Relaxed surfaces of Ru2Al3 (P-3m1)

Miller indices refer to the conventional cell with roughly a = 4.2 Å, c = 5.1 Å. A slab's termination, or an adsorbate's site, needn't be the most stable one. Unless it was free, the lattice is the bulk crystal's, which may come from another functional.

A (0001) slab (9 Al and 6 Ru atoms), relaxed in r2SCAN:
15
Lattice="4.1875 0 0 -2.0937 3.6265 0 0 0 28.0802" pbc="T T F"
Al 0 2.418 7.305
Ru 2.094 1.209 8.206
Al 0 0 8.998
Ru 0 2.418 9.812
Al 2.094 1.209 10.752
Al 0 2.418 12.267
Ru 2.094 1.209 13.248
Al 0 0 14.04
Ru 0 2.418 14.833
Al 2.094 1.209 15.813
Al 0 2.418 17.328
Ru 2.094 1.209 18.268
Al 0 0 19.083
Ru 0 2.418 19.874
Al 2.094 1.209 20.775

A (01-11) slab (15 Al and 10 Ru atoms), relaxed in r2SCAN:
25
Lattice="4.1875 0 0 -2.0937 6.2131 0 0 0 28.0409" pbc="T T F"
Al 2.094 3.599 7.648
Ru 0 4.912 7.599
Al 0 0.041 8.12
Ru 2.094 1.347 8.63
Al 0 2.883 9.095
Al 0 5.444 10.1
Ru 0 0.783 10.547
Al 2.094 2.131 11.031
Ru 0 3.452 11.62
Al 2.094 4.981 11.99
Al 0 1.361 13.097
Ru 2.094 2.898 13.484
Al 0 4.233 14.02
Ru 2.094 5.568 14.557
Al 2.094 0.893 14.944
Al 2.094 3.486 16.051
Ru 0 5.015 16.421
Al 0 0.122 17.01
Ru 2.094 1.47 17.494
Al 0 3.023 17.941
Al 0 5.584 18.946
Ru 0 0.907 19.411
Al 2.094 2.212 19.921
Ru 0 3.555 20.442
Al 2.094 4.867 20.393

A (10-10) slab (12 Al and 8 Ru atoms), relaxed in r2SCAN with the first 7 atoms held:
20
Lattice="4.1875 0 0 0 5.045 0 0 0 27.7171" pbc="T T F"
Al 2.094 1.785 12.045
Ru 2.094 4.268 12.045
Al 0 0 13.254
Ru 2.094 0.777 14.463
Al 2.094 3.26 14.463
Al 0 1.785 15.672
Ru 0 4.268 15.672
Ru 2.094 0.636 7.305
Al 2.094 3.086 7.482
Ru 0 4.295 8.299
Al 0 1.753 8.477
Al 2.094 0.049 9.647
Ru 0 0.764 10.847
Al 0 3.268 10.757
Al 2.094 5.028 16.853
Al 0 3.223 18.006
Ru 0 0.751 18.143
Al 2.094 1.874 19.279
Ru 2.094 4.345 19.286
Al 0 4.391 20.433

A (11-20) slab (18 Al and 12 Ru atoms), relaxed in r2SCAN:
30
Lattice="5.045 0 0 0 7.253 0 0 0 24.8887" pbc="T T F"
Al 0 0 7.181
Ru 4.305 2.421 7.247
Ru 0.74 4.832 7.247
Al 1.81 2.465 7.347
Al 3.235 4.788 7.347
Ru 0.788 1.206 9.282
Al 3.279 1.224 9.308
Al 0 3.626 9.312
Al 1.766 6.029 9.308
Ru 4.257 6.047 9.282
Al 0 0 11.382
Al 1.786 2.421 11.375
Ru 4.272 2.414 11.409
Ru 0.773 4.839 11.409
Al 3.259 4.832 11.375
Ru 0.773 1.212 13.48
Al 3.259 1.206 13.513
Al 0 3.626 13.507
Al 1.786 6.047 13.513
Ru 4.272 6.041 13.48
Al 0 0 15.576
Al 1.766 2.403 15.58
Ru 4.257 2.421 15.606
Ru 0.788 4.832 15.606
Al 3.279 4.85 15.58
Al 3.235 1.161 17.542
Al 1.81 6.092 17.542
Ru 0.74 1.206 17.642
Ru 4.305 6.047 17.642
Al 0 3.626 17.708

A (01-12) slab (18 Al and 12 Ru atoms), relaxed in r2SCAN:
30
Lattice="4.1875 0 0 0 8.835 0 0 0 24.9438" pbc="T T F"
Ru 2.094 7.414 7.231
Al 0 0.007 7.318
Al 0 2.909 7.331
Ru 2.094 1.42 7.398
Al 0 6.098 7.587
Ru 0 4.413 9.342
Al 2.094 6.023 9.302
Ru 0 1.483 9.407
Al 2.094 2.942 9.386
Al 2.094 8.746 9.387
Al 0 5.977 11.333
Al 0 0.118 11.409
Ru 2.094 4.522 11.362
Al 0 2.989 11.527
Ru 2.094 7.434 11.497
Al 2.094 3.062 13.417
Ru 0 7.452 13.447
Al 2.094 5.932 13.535
Al 2.094 0.073 13.611
Ru 0 1.529 13.582
Ru 2.094 4.568 15.536
Al 0 0.027 15.642
Ru 2.094 1.637 15.602
Al 0 3.108 15.558
Al 0 6.139 15.557
Al 2.094 8.787 17.357
Ru 0 4.631 17.546
Al 2.094 3.141 17.613
Al 2.094 6.044 17.626
Ru 0 7.472 17.713

A (02-21) slab (36 Al and 24 Ru atoms), relaxed in r2SCAN:
60
Lattice="4.1875 0 0 0 21.4438 0 0 0 24.6582" pbc="T T F"
Al 0 0.495 7.158
Al 2.094 3.51 7.59
Al 0 14.389 7.802
Ru 0 4.839 8.012
Ru 2.094 1.125 8.114
Ru 0 11.962 8.173
Ru 2.094 15.647 8.152
Al 2.094 5.938 8.897
Al 0 16.91 8.902
Al 0 2.558 8.98
Al 2.094 13.312 9.003
Al 2.094 20.205 9.128
Al 0 9.561 9.241
Ru 2.094 10.904 9.636
Ru 0 7.104 9.683
Ru 0 0.09 9.754
Ru 2.094 17.835 9.882
Al 2.094 8.469 10.505
Al 2.094 1.271 10.619
Al 0 4.706 10.609
Al 0 12.131 10.562
Al 0 19.201 10.619
Al 2.094 15.42 10.692
Ru 2.094 6.075 11.43
Ru 0 2.359 11.511
Ru 0 16.799 11.521
Ru 2.094 13.111 11.584
Al 0 7.261 12.199
Al 2.094 10.632 12.215
Al 2.094 3.738 12.271
Al 0 14.491 12.443
Al 0 21.386 12.387
Al 2.094 17.863 12.459
Ru 2.094 1.32 13.147
Ru 2.094 8.325 13.137
Ru 0 12.012 13.074
Ru 0 19.048 13.228
Al 0 2.409 14.039
Al 2.094 5.923 14.04
Al 0 9.703 13.966
Al 2.094 20.417 14.049
Al 2.094 12.993 14.096
Al 0 16.655 14.153
Ru 0 7.289 14.776
Ru 2.094 3.59 14.904
Ru 0 14.219 15.022
Ru 2.094 18.02 14.975
Al 2.094 15.563 15.417
Al 0 4.919 15.531
Al 2.094 1.122 15.678
Al 0 11.812 15.655
Al 2.094 8.214 15.757
Al 0 19.185 15.761
Ru 0 2.555 16.544
Ru 0 9.477 16.506
Ru 2.094 13.161 16.485
Ru 2.094 20.284 16.646
Al 2.094 10.734 16.856
Al 0 0.17 17.068
Al 2.094 3.185 17.5
